Relaxed crystal structures

BaSrDy4O8 (Pmc21), relaxed in PBE0:
{"group": "Pmc2_1", "cell": {"a": 3.426, "b": 12.024, "c": 10.244}, "sites": [["Ba", "2a", 0, 0.1003, 0], ["Sr", "2b", 0.5, 0.3981, 0.493], ["Dy", "2a", 0, 0.1425, 0.6711], ["Dy", "2a", 0, 0.3627, 0.1697], ["Dy", "2b", 0.5, 0.1434, 0.3255], ["Dy", "2b", 0.5, 0.3659, 0.8206], ["O", "2a", 0, 0.0336, 0.2655], ["O", "2a", 0, 0.2732, 0.3696], ["O", "2a", 0, 0.3301, 0.6701], ["O", "2a", 0, 0.4226, 0.9569], ["O", "2b", 0.5, 0.0893, 0.5371], ["O", "2b", 0.5, 0.1791, 0.8165], ["O", "2b", 0.5, 0.234, 0.1291], ["O", "2b", 0.5, 0.4663, 0.2311]]}

RaBaDy4O8 (Pmc21), relaxed in PBE0:
{"group": "Pmc2_1", "cell": {"a": 3.463, "b": 12.157, "c": 10.484}, "sites": [["Ba", "2a", 0, 0.1017, 0], ["Ra", "2b", 0.5, 0.3992, 0.4935], ["Dy", "2a", 0, 0.137, 0.6742], ["Dy", "2a", 0, 0.3568, 0.1686], ["Dy", "2b", 0.5, 0.1394, 0.3244], ["Dy", "2b", 0.5, 0.3586, 0.8206], ["O", "2a", 0, 0.0324, 0.2657], ["O", "2a", 0, 0.2656, 0.3593], ["O", "2a", 0, 0.3214, 0.6793], ["O", "2a", 0, 0.4031, 0.9561], ["O", "2b", 0.5, 0.091, 0.5378], ["O", "2b", 0.5, 0.1742, 0.8183], ["O", "2b", 0.5, 0.2299, 0.1318], ["O", "2b", 0.5, 0.4665, 0.2275]]}

BaCaDy4O8 (Pmc21), relaxed in PBE0:
{"group": "Pmc2_1", "cell": {"a": 3.406, "b": 11.986, "c": 10.121}, "sites": [["Ba", "2a", 0, 0.1014, 0], ["Ca", "2b", 0.5, 0.3888, 0.486], ["Dy", "2a", 0, 0.1485, 0.6678], ["Dy", "2a", 0, 0.3627, 0.1753], ["Dy", "2b", 0.5, 0.1394, 0.3269], ["Dy", "2b", 0.5, 0.3717, 0.8241], ["O", "2a", 0, 0.0293, 0.2666], ["O", "2a", 0, 0.2686, 0.3815], ["O", "2a", 0, 0.3408, 0.6657], ["O", "2a", 0, 0.4238, 0.9639], ["O", "2b", 0.5, 0.0861, 0.5389], ["O", "2b", 0.5, 0.1844, 0.8146], ["O", "2b", 0.5, 0.2339, 0.1326], ["O", "2b", 0.5, 0.4534, 0.26]]}

RaCaDy4O8 (Pmc21), relaxed in PBE0:
{"group": "Pmc2_1", "cell": {"a": 3.42, "b": 12.069, "c": 10.207}, "sites": [["Ra", "2a", 0, 0.1016, 0], ["Ca", "2b", 0.5, 0.3863, 0.4851], ["Dy", "2a", 0, 0.1516, 0.667], ["Dy", "2a", 0, 0.3638, 0.1762], ["Dy", "2b", 0.5, 0.141, 0.3273], ["Dy", "2b", 0.5, 0.3731, 0.8236], ["O", "2a", 0, 0.0303, 0.267], ["O", "2a", 0, 0.2695, 0.3809], ["O", "2a", 0, 0.3424, 0.664], ["O", "2a", 0, 0.4197, 0.9635], ["O", "2b", 0.5, 0.0924, 0.5391], ["O", "2b", 0.5, 0.1874, 0.811], ["O", "2b", 0.5, 0.2367, 0.1369], ["O", "2b", 0.5, 0.453, 0.2622]]}

RaSrDy4O8 (Pmc21), relaxed in PBE0:
{"group": "Pmc2_1", "cell": {"a": 3.44, "b": 12.089, "c": 10.33}, "sites": [["Ra", "2a", 0, 0.0996, 0], ["Sr", "2b", 0.5, 0.3979, 0.493], ["Dy", "2a", 0, 0.1454, 0.6707], ["Dy", "2a", 0, 0.3641, 0.1696], ["Dy", "2b", 0.5, 0.1461, 0.3259], ["Dy", "2b", 0.5, 0.3673, 0.8195], ["O", "2a", 0, 0.0348, 0.2663], ["O", "2a", 0, 0.2751, 0.3686], ["O", "2a", 0, 0.3313, 0.6692], ["O", "2a", 0, 0.4219, 0.9562], ["O", "2b", 0.5, 0.096, 0.5372], ["O", "2b", 0.5, 0.182, 0.8133], ["O", "2b", 0.5, 0.2369, 0.1324], ["O", "2b", 0.5, 0.4671, 0.2298]]}

SrDy2O4 (Pnma), relaxed in PBE0:
{"group": "Pnma", "cell": {"a": 10.077, "b": 3.405, "c": 11.911}, "sites": [["Sr", "4c", 0.7533, 0.25, 0.6492], ["Dy", "4c", 0.4227, 0.25, 0.1106], ["Dy", "4c", 0.4235, 0.25, 0.6123], ["O", "4c", 0.2111, 0.25, 0.1744], ["O", "4c", 0.1251, 0.25, 0.4798], ["O", "4c", 0.5149, 0.25, 0.7839], ["O", "4c", 0.4251, 0.25, 0.4228]]}
